Relaxed structures: Ca9In4N

One point defect at a time was put into Ca9In4N: Ca vacancy (13-fold site); Ca vacancy (11-fold site); Ca interstitial. The perfect cell has 28 atoms. Its lattice was held, and the atoms relaxed.

Ca9In4N (P-1), relaxed in r2SCAN:
{"group": "P-1", "cell": {"a": 5.294, "b": 9.254, "c": 9.254, "alpha": 85.31, "beta": 73.38, "gamma": 73.38}, "sites": [["Ca", "1a", 0, 0, 0], ["Ca", "2i", 0.1063, 0.2611, 0.5262], ["Ca", "2i", 0.3319, 0.2509, 0.0852], ["Ca", "2i", 0.3674, 0.5261, 0.7389], ["Ca", "2i", 0.4171, 0.9148, 0.2509], ["In", "2i", 0.121, 0.6372, 0.1213], ["In", "2i", 0.2423, 0.8786, 0.6373], ["N", "1d", 0.5, 0, 0]]}

Ca9In4N (P-1), relaxed in PBEsol:
{"group": "P-1", "cell": {"a": 5.228, "b": 9.136, "c": 9.136, "alpha": 85.3, "beta": 73.37, "gamma": 73.37}, "sites": [["Ca", "1a", 0, 0, 0], ["Ca", "2i", 0.1049, 0.5257, 0.2645], ["Ca", "2i", 0.33, 0.0887, 0.2513], ["Ca", "2i", 0.3693, 0.7355, 0.5258], ["Ca", "2i", 0.4187, 0.2513, 0.9113], ["In", "2i", 0.1235, 0.118, 0.6356], ["In", "2i", 0.2411, 0.6355, 0.8821], ["N", "1d", 0.5, 0, 0]]}

A neutral Ca vacancy (13-fold site) in Ca9In4N (P-1), 28-atom cell, relaxed in r2SCAN:
27
Lattice="-6.2704 6.2704 2.6469 6.2704 6.2704 2.6469 0 0 -10.5878" pbc="T T T"
Ca -0.878 2.137 -7.972
In -3.283 4.45 -7.934
Ca 1.707 5.02 -7.928
Ca 6.2 6.228 -7.942
Ca -4.037 7.232 -5.522
N -6.206 6.267 -5.352
In 1.655 3.049 -5.334
Ca -1.313 4.546 -5.309
Ca 1.169 7.854 -5.307
Ca 4.161 5.36 -5.246
In -1.701 9.53 -5.229
Ca 1.643 4.963 -2.675
In 3.253 7.83 -2.732
Ca -1.01 2.12 -2.605
In -3.212 4.708 -2.619
Ca -6.17 6.33 -2.642
Ca -1.725 7.553 -2.637
Ca 0.998 10.397 -2.614
In 1.467 3.152 0.023
Ca 4.144 5.228 -0.05
Ca 1.315 7.914 -0.007
In -1.581 9.505 -0.042
Ca -1.339 4.695 0.052
Ca -4.102 7.304 0.189
Ca 0.983 10.411 2.614
In 3.229 7.94 2.717
N -0.001 12.532 2.694

A neutral Ca vacancy (13-fold site) in Ca9In4N (P-1), 28-atom cell, relaxed in PBEsol:
27
Lattice="-6.1903 6.1903 2.614 6.1903 6.1903 2.614 0 0 -10.456" pbc="T T T"
Ca -0.829 2.129 -7.864
In -3.257 4.354 -7.844
Ca 1.66 4.985 -7.827
Ca 6.125 6.151 -7.844
Ca -3.957 7.106 -5.455
In 1.655 2.997 -5.27
N -6.123 6.18 -5.284
Ca -1.283 4.509 -5.248
Ca 4.089 5.309 -5.181
Ca 1.133 7.732 -5.247
In -1.706 9.424 -5.182
In 3.222 7.754 -2.697
Ca -0.962 2.125 -2.581
In -3.183 4.609 -2.574
Ca 1.601 4.915 -2.644
Ca -6.089 6.241 -2.607
Ca -1.685 7.444 -2.604
Ca 0.965 10.234 -2.584
In 1.497 3.095 0.024
Ca 4.058 5.218 -0.049
Ca 1.282 7.799 -0.002
In -1.593 9.395 -0.023
Ca -1.294 4.657 0.058
Ca -4.025 7.172 0.185
Ca 0.911 10.239 2.587
In 3.215 7.88 2.682
N 0.001 12.375 2.657

A neutral Ca vacancy (11-fold site) in Ca9In4N (P-1), 28-atom cell, relaxed in r2SCAN:
27
Lattice="-6.2704 6.2704 2.6469 6.2704 6.2704 2.6469 0 0 -10.5878" pbc="T T T"
Ca 1.668 4.957 -8.026
Ca -0.991 2.109 -7.907
In -3.121 4.707 -7.817
Ca 1.298 8.27 -5.541
Ca -1.11 4.715 -5.327
Ca 4.097 5.38 -5.294
In 1.831 2.977 -5.184
Ca -4.149 7.236 -5.245
N 6.244 6.286 -5.111
In -1.714 9.525 -5.104
In -3.125 4.709 -2.808
Ca -0.911 2.169 -2.69
Ca 0.948 10.464 -2.666
Ca 1.612 5.178 -2.573
Ca -1.52 7.518 -2.623
In 3.162 8.089 -2.634
In 1.591 2.958 -0.162
Ca -4.175 6.593 -0.084
In -2.09 9.392 -0.075
Ca -1.29 4.458 0.004
Ca 4.277 5.135 0.015
N 6.154 6.359 -0.036
Ca -0.056 12.464 0.043
Ca 1.267 8.292 0.268
In 3.348 7.703 2.637
Ca -1.754 7.593 2.662
Ca 0.031 12.469 5.104

A neutral Ca vacancy (11-fold site) in Ca9In4N (P-1), 28-atom cell, relaxed in PBEsol:
27
Lattice="-6.1903 6.1903 2.614 6.1903 6.1903 2.614 0 0 -10.456" pbc="T T T"
Ca 1.653 4.953 -7.917
Ca -0.929 2.125 -7.807
In -3.096 4.602 -7.728
Ca 1.238 8.13 -5.451
Ca -1.073 4.674 -5.259
Ca 4.003 5.351 -5.217
Ca -4.076 7.102 -5.197
In 1.799 2.927 -5.133
N 6.156 6.201 -5.074
In -1.745 9.4 -5.04
In -3.098 4.57 -2.756
Ca -0.832 2.173 -2.661
Ca -1.522 7.385 -2.591
In 3.15 8.014 -2.605
Ca 0.88 10.287 -2.632
Ca 1.588 5.141 -2.544
In 1.627 2.903 -0.14
Ca -4.104 6.419 -0.06
In -2.1 9.254 -0.086
Ca -1.18 4.484 0.013
Ca 4.211 5.07 0.004
N 6.075 6.275 -0.017
Ca -0.056 12.302 0.04
Ca 1.195 8.126 0.224
Ca -1.691 7.473 2.618
In 3.299 7.778 2.595
Ca 0.001 12.315 5.072

A neutral Ca interstitial in Ca9In4N (P-1), 28-atom cell, relaxed in r2SCAN:
29
Lattice="-6.2704 6.2704 2.6469 6.2704 6.2704 2.6469 0 0 -10.5878" pbc="T T T"
In -3.145 5.035 -8.206
Ca -0.86 2.087 -8.13
Ca 1.615 4.919 -7.841
Ca -1.896 3.974 -5.588
Ca 1.754 8.501 -5.535
Ca -0.012 0.069 -5.318
Ca 4.109 5.359 -5.329
Ca -4.077 7.166 -5.298
Ca 0.071 12.423 -5.306
In 1.146 3.185 -5.227
In -1.355 9.367 -5.191
Ca -0.05 6.198 -4.052
In -3.081 4.969 -2.794
In 3.04 7.388 -2.841
Ca -1.023 2.076 -2.721
N 0.027 12.493 -2.704
Ca 0.873 10.332 -2.573
Ca 2.204 4.406 -2.476
Ca -2.242 8.058 -2.41
Ca -1.23 4.673 -0.159
Ca 1.46 7.728 -0.132
N -6.226 6.262 -0.042
Ca 4.29 5.148 0.132
Ca -4.15 7.236 0.132
In -1.141 9.508 0.112
In 1.557 2.928 0.193
Ca 1.172 10.471 2.353
In 3.35 7.681 2.494
Ca -1.426 7.649 2.684

A neutral Ca interstitial in Ca9In4N (P-1), 28-atom cell, relaxed in PBEsol:
29
Lattice="-6.1903 6.1903 2.614 6.1903 6.1903 2.614 0 0 -10.456" pbc="T T T"
In -3.1 4.97 -8.115
Ca -0.84 2.073 -8.037
Ca 1.573 4.884 -7.752
Ca -1.869 3.917 -5.528
Ca 1.723 8.396 -5.461
Ca -0.006 0.07 -5.257
Ca 4.031 5.289 -5.255
In 1.157 3.135 -5.179
Ca -4.003 7.05 -5.223
Ca 0.069 12.264 -5.244
In -1.375 9.265 -5.129
Ca -0.056 6.119 -4.05
In -3.049 4.87 -2.754
In 3.006 7.291 -2.794
Ca -1.009 2.067 -2.692
N 0.024 12.327 -2.663
Ca 0.85 10.175 -2.542
Ca 2.115 4.363 -2.432
Ca -2.184 7.926 -2.374
Ca -1.183 4.634 -0.162
Ca 1.421 7.625 -0.121
N -6.144 6.188 -0.036
Ca 4.214 5.097 0.125
Ca -4.075 7.152 0.13
In -1.163 9.402 0.124
In 1.594 2.87 0.208
Ca 1.155 10.33 2.331
In 3.315 7.613 2.462
Ca -1.374 7.54 2.663
